Relaxed structures: Fm-3m NaF(100) on Pnna GeAsSe(001)

10 cells of NaF(100) on 2 of GeAsSe(001), with [021] along [100]; the film is strained by +0.2% and +0.2% in the plane and +0.2% along its normal. The learned potential PET-MAD placed the film on the substrate, for up to three pairs of terminations. DFT then relaxed up to 6 Å on each side of the interface, with the rest of the substrate held and the rest of the film rigid, and the same atoms of each slab alone.

The interface (32 As, 80 F, 32 Ge, 80 Na and 32 Se atoms), relaxed in r2SCAN+rVV10:
256
Lattice="10.1823 0 0 0 10.1889 0 0 0 53.76" pbc="T T F"
Se 4.739 1.583 6.763
Se 9.83 1.583 6.763
Se 2.9 8.609 6.761
Se 7.992 8.609 6.761
As 2.148 4.232 7.039
As 7.239 4.232 7.039
As 0.402 5.965 7.038
As 5.493 5.965 7.038
Ge 3.823 0 8.246
Ge 8.914 0 8.246
Ge 1.03 2.556 8.438
Ge 6.122 2.556 8.438
Ge 1.521 7.64 8.439
Ge 6.612 7.64 8.439
Ge 3.821 5.096 8.642
Ge 8.912 5.096 8.642
As 2.145 0.879 9.838
As 7.237 0.879 9.838
As 0.406 9.315 9.843
As 5.497 9.315 9.843
Se 4.718 3.491 10.117
Se 9.809 3.491 10.117
Se 2.925 6.698 10.117
Se 8.016 6.698 10.117
Se 2.181 3.502 12.74
Se 7.272 3.502 12.74
Se 0.365 6.687 12.74
Se 5.456 6.687 12.74
As 4.691 0.873 12.975
As 9.783 0.873 12.975
As 2.945 9.316 12.975
As 8.037 9.316 12.975
Ge 1.273 5.094 14.226
Ge 6.364 5.094 14.226
Ge 3.595 2.547 14.402
Ge 8.687 2.547 14.402
Ge 4.041 7.642 14.402
Ge 9.133 7.642 14.402
Ge 1.273 0 14.577
Ge 6.364 0 14.577
As 4.691 4.222 15.828
As 9.783 4.222 15.828
As 2.945 5.967 15.828
As 8.037 5.967 15.828
Se 2.181 1.592 16.063
Se 7.272 1.592 16.063
Se 0.365 8.597 16.063
Se 5.456 8.597 16.063
Se 4.726 1.592 18.662
Se 9.818 1.592 18.662
Se 2.91 8.597 18.662
Se 8.002 8.597 18.662
As 2.146 4.222 18.897
As 7.237 4.222 18.897
As 0.4 5.967 18.897
As 5.491 5.967 18.897
Ge 3.818 0 20.148
Ge 8.909 0 20.148
Ge 1.05 2.547 20.323
Ge 6.141 2.547 20.323
Ge 1.496 7.642 20.323
Ge 6.587 7.642 20.323
Ge 3.818 5.094 20.499
Ge 8.909 5.094 20.499
As 2.146 0.873 21.75
As 7.237 0.873 21.75
As 0.4 9.316 21.75
As 5.491 9.316 21.75
Se 4.726 3.502 21.985
Se 9.818 3.502 21.985
Se 2.91 6.687 21.985
Se 8.002 6.687 21.985
Se 2.181 3.519 24.636
Se 7.304 3.513 24.597
Se 0.372 6.705 24.612
Se 5.474 6.719 24.618
As 4.707 0.895 24.872
As 9.802 0.89 24.875
As 2.973 9.333 24.876
As 8.049 9.346 24.875
Ge 1.291 5.132 26.109
Ge 6.379 5.1 26.074
Ge 3.606 2.57 26.288
Ge 8.704 2.58 26.282
Ge 4.08 7.663 26.299
Ge 9.138 7.65 26.276
Ge 1.293 0.014 26.469
Ge 6.38 0.031 26.479
As 4.719 4.238 27.698
As 9.794 4.259 27.701
As 2.98 5.984 27.711
As 8.031 5.978 27.691
Se 0.377 8.593 27.93
Se 2.225 1.582 27.959
Se 7.292 1.641 27.95
Se 5.472 8.639 27.974
F 6.445 0.74 30.95
F 7.481 3.804 30.919
Na 4.404 9.926 30.94
Na 1.361 0.747 31.008
F 3.404 1.792 30.981
Na 8.504 1.753 30.978
F 0.349 2.779 30.99
Na 5.439 2.794 30.952
Na 2.371 3.81 31
F 4.41 4.84 30.951
Na 9.517 4.814 30.997
F 1.353 5.839 30.969
Na 6.465 5.846 30.97
Na 3.382 6.872 30.985
F 8.506 6.862 30.966
Na 0.348 7.884 31.014
F 5.435 7.868 30.972
F 2.376 8.905 30.963
Na 7.486 8.9 30.975
F 9.514 9.919 31.015
Na 6.451 0.749 33.249
F 5.443 2.794 33.246
Na 7.474 3.805 33.249
F 4.418 9.921 33.249
F 1.37 0.751 33.278
Na 3.408 1.772 33.263
F 8.487 1.772 33.262
Na 0.346 2.784 33.273
F 2.384 3.811 33.27
Na 4.421 4.829 33.255
F 9.508 4.825 33.266
Na 1.363 5.844 33.27
F 6.459 5.842 33.252
F 3.398 6.864 33.262
Na 8.493 6.866 33.264
F 0.35 7.881 33.278
Na 5.436 7.884 33.257
Na 2.386 8.905 33.264
F 7.473 8.9 33.261
Na 9.509 9.922 33.279
F 6.456 0.752 35.546
Na 5.441 2.791 35.547
F 7.475 3.81 35.547
F 4.423 4.828 35.548
Na 6.458 5.846 35.549
F 5.439 7.883 35.548
Na 4.422 9.922 35.548
Na 1.369 0.752 35.558
F 3.406 1.772 35.551
Na 8.491 1.772 35.552
F 0.347 2.79 35.555
Na 2.386 3.809 35.555
Na 9.51 4.827 35.555
F 1.366 5.846 35.555
Na 3.402 6.865 35.553
F 8.493 6.866 35.552
Na 0.349 7.885 35.558
F 2.387 8.903 35.553
Na 7.474 8.904 35.552
F 9.511 9.923 35.557
F 1.367 0.752 37.841
Na 6.458 0.752 37.841
Na 3.403 1.771 37.841
F 8.495 1.771 37.841
Na 0.349 2.79 37.841
F 5.44 2.79 37.841
F 2.385 3.809 37.841
Na 7.476 3.809 37.841
Na 4.422 4.828 37.841
F 9.513 4.828 37.841
Na 1.367 5.847 37.841
F 6.458 5.847 37.841
F 3.403 6.866 37.841
Na 8.495 6.866 37.841
F 0.349 7.885 37.841
Na 5.44 7.885 37.841
Na 2.385 8.904 37.841
F 7.476 8.904 37.841
F 4.422 9.923 37.841
Na 9.513 9.923 37.841
Na 1.367 0.752 40.118
F 6.458 0.752 40.118
F 3.403 1.771 40.118
Na 8.495 1.771 40.118
F 0.349 2.79 40.118
Na 5.44 2.79 40.118
Na 2.385 3.809 40.118
F 7.476 3.809 40.118
F 4.422 4.828 40.118
Na 9.513 4.828 40.118
F 1.367 5.847 40.118
Na 6.458 5.847 40.118
Na 3.403 6.866 40.118
F 8.495 6.866 40.118
Na 0.349 7.885 40.118
F 5.44 7.885 40.118
F 2.385 8.904 40.118
Na 7.476 8.904 40.118
Na 4.422 9.923 40.118
F 9.513 9.923 40.118
F 1.367 0.752 42.395
Na 6.458 0.752 42.395
Na 3.403 1.771 42.395
F 8.495 1.771 42.395
Na 0.349 2.79 42.395
F 5.44 2.79 42.395
F 2.385 3.809 42.395
Na 7.476 3.809 42.395
Na 4.422 4.828 42.395
F 9.513 4.828 42.395
Na 1.367 5.847 42.395
F 6.458 5.847 42.395
F 3.403 6.866 42.395
Na 8.495 6.866 42.395
F 0.349 7.885 42.395
Na 5.44 7.885 42.395
Na 2.385 8.904 42.395
F 7.476 8.904 42.395
F 4.422 9.923 42.395
Na 9.513 9.923 42.395
Na 1.373 0.749 44.687
F 6.465 0.748 44.682
F 3.41 1.767 44.682
Na 8.501 1.768 44.687
F 0.355 2.786 44.682
Na 5.446 2.787 44.687
Na 2.391 3.806 44.687
F 7.483 3.805 44.682
F 4.428 4.824 44.682
Na 9.519 4.824 44.687
F 1.374 5.843 44.682
Na 6.464 5.843 44.687
Na 3.41 6.862 44.687
F 8.501 6.862 44.682
Na 0.355 7.881 44.687
F 5.447 7.88 44.682
F 2.392 8.899 44.682
Na 7.482 8.9 44.687
Na 4.428 9.919 44.687
F 9.52 9.918 44.682
F 1.369 0.753 46.996
Na 6.459 0.754 46.961
Na 3.404 1.773 46.961
F 8.496 1.771 46.996
Na 0.349 2.792 46.961
F 5.441 2.79 46.996
F 2.387 3.809 46.996
Na 7.477 3.811 46.961
Na 4.422 4.83 46.961
F 9.514 4.828 46.996
Na 1.368 5.848 46.961
F 6.46 5.847 46.996
F 3.405 6.866 46.996
Na 8.495 6.867 46.961
F 0.35 7.885 46.996
Na 5.441 7.886 46.961
Na 2.386 8.905 46.961
F 7.478 8.904 46.996
F 4.423 9.923 46.996
Na 9.514 9.924 46.961

The strained slab of Fm-3m NaF(100) alone (80 F and 80 Na atoms), relaxed in r2SCAN+rVV10:
160
Lattice="10.1823 0 0 0 10.1889 0 0 0 30.24" pbc="T T F"
Na 1.368 0.752 7.132
F 6.459 0.753 7.112
F 3.405 1.771 7.113
Na 8.496 1.771 7.127
F 0.35 2.791 7.113
Na 5.441 2.79 7.128
Na 2.386 3.81 7.129
F 7.478 3.809 7.112
F 4.423 4.828 7.112
Na 9.515 4.828 7.13
F 1.368 5.848 7.113
Na 6.459 5.847 7.128
Na 3.405 6.866 7.13
F 8.495 6.865 7.113
Na 0.349 7.885 7.129
F 5.441 7.885 7.112
F 2.386 8.904 7.113
Na 7.478 8.903 7.13
Na 4.423 9.922 7.127
F 9.514 9.922 7.112
F 1.368 0.753 9.413
Na 6.459 0.753 9.407
Na 3.405 1.772 9.409
F 8.496 1.772 9.411
Na 0.35 2.791 9.41
F 5.441 2.791 9.412
F 2.387 3.81 9.412
Na 7.477 3.81 9.407
Na 4.423 4.829 9.408
F 9.514 4.829 9.413
Na 1.366 5.847 9.409
F 6.459 5.848 9.411
F 3.405 6.866 9.412
Na 8.495 6.867 9.408
F 0.349 7.886 9.412
Na 5.441 7.885 9.409
Na 2.386 8.904 9.408
F 7.477 8.905 9.412
F 4.423 9.923 9.412
Na 9.513 9.924 9.409
Na 1.369 0.754 11.702
F 6.46 0.754 11.7
F 3.405 1.773 11.701
Na 8.496 1.773 11.7
F 0.351 2.793 11.701
Na 5.442 2.791 11.701
Na 2.387 3.811 11.701
F 7.479 3.811 11.7
F 4.424 4.829 11.7
Na 9.514 4.83 11.702
F 1.369 5.849 11.701
Na 6.46 5.848 11.7
Na 3.406 6.867 11.701
F 8.497 6.868 11.7
Na 0.351 7.886 11.701
F 5.443 7.886 11.701
F 2.388 8.905 11.701
Na 7.478 8.905 11.701
Na 4.423 9.924 11.7
F 9.515 9.924 11.7
F 1.371 0.755 13.989
Na 6.462 0.755 13.989
Na 3.407 1.774 13.989
F 8.498 1.774 13.989
Na 0.352 2.793 13.989
F 5.444 2.793 13.989
F 2.389 3.812 13.989
Na 7.48 3.812 13.989
Na 4.425 4.83 13.989
F 9.516 4.83 13.989
Na 1.371 5.849 13.989
F 6.462 5.849 13.989
F 3.407 6.868 13.989
Na 8.498 6.868 13.989
F 0.352 7.887 13.989
Na 5.444 7.887 13.989
Na 2.389 8.906 13.989
F 7.48 8.906 13.989
F 4.425 9.925 13.989
Na 9.516 9.925 13.989
Na 1.371 0.755 16.266
F 6.462 0.755 16.266
F 3.407 1.774 16.266
Na 8.498 1.774 16.266
F 0.352 2.793 16.266
Na 5.444 2.793 16.266
Na 2.389 3.812 16.266
F 7.48 3.812 16.266
F 4.425 4.83 16.266
Na 9.516 4.83 16.266
F 1.371 5.849 16.266
Na 6.462 5.849 16.266
Na 3.407 6.868 16.266
F 8.498 6.868 16.266
Na 0.352 7.887 16.266
F 5.444 7.887 16.266
F 2.389 8.906 16.266
Na 7.48 8.906 16.266
Na 4.425 9.925 16.266
F 9.516 9.925 16.266
F 1.371 0.755 18.543
Na 6.462 0.755 18.543
Na 3.407 1.774 18.543
F 8.498 1.774 18.543
Na 0.352 2.793 18.543
F 5.444 2.793 18.543
F 2.389 3.812 18.543
Na 7.48 3.812 18.543
Na 4.425 4.83 18.543
F 9.516 4.83 18.543
Na 1.371 5.849 18.543
F 6.462 5.849 18.543
F 3.407 6.868 18.543
Na 8.498 6.868 18.543
F 0.352 7.887 18.543
Na 5.444 7.887 18.543
Na 2.389 8.906 18.543
F 7.48 8.906 18.543
F 4.425 9.925 18.543
Na 9.516 9.925 18.543
Na 1.377 0.751 20.836
F 6.469 0.751 20.83
F 3.414 1.769 20.83
Na 8.504 1.77 20.836
F 0.359 2.788 20.83
Na 5.45 2.789 20.836
Na 2.395 3.808 20.836
F 7.487 3.807 20.83
F 4.432 4.826 20.83
Na 9.523 4.827 20.836
F 1.377 5.845 20.83
Na 6.468 5.846 20.836
Na 3.413 6.865 20.836
F 8.505 6.864 20.83
Na 0.358 7.884 20.836
F 5.45 7.883 20.83
F 2.396 8.902 20.83
Na 7.486 8.902 20.836
Na 4.431 9.921 20.836
F 9.523 9.921 20.83
F 1.372 0.755 23.145
Na 6.463 0.756 23.109
Na 3.408 1.775 23.109
F 8.5 1.774 23.145
Na 0.353 2.794 23.109
F 5.445 2.793 23.145
F 2.39 3.812 23.145
Na 7.481 3.813 23.109
Na 4.426 4.832 23.109
F 9.518 4.83 23.145
F 6.463 5.849 23.145
Na 1.371 5.851 23.109
F 3.409 6.868 23.145
Na 8.499 6.87 23.109
F 0.354 7.887 23.145
Na 5.444 7.889 23.109
Na 2.39 8.907 23.109
F 7.482 8.906 23.145
F 4.427 9.925 23.145
Na 9.517 9.926 23.109
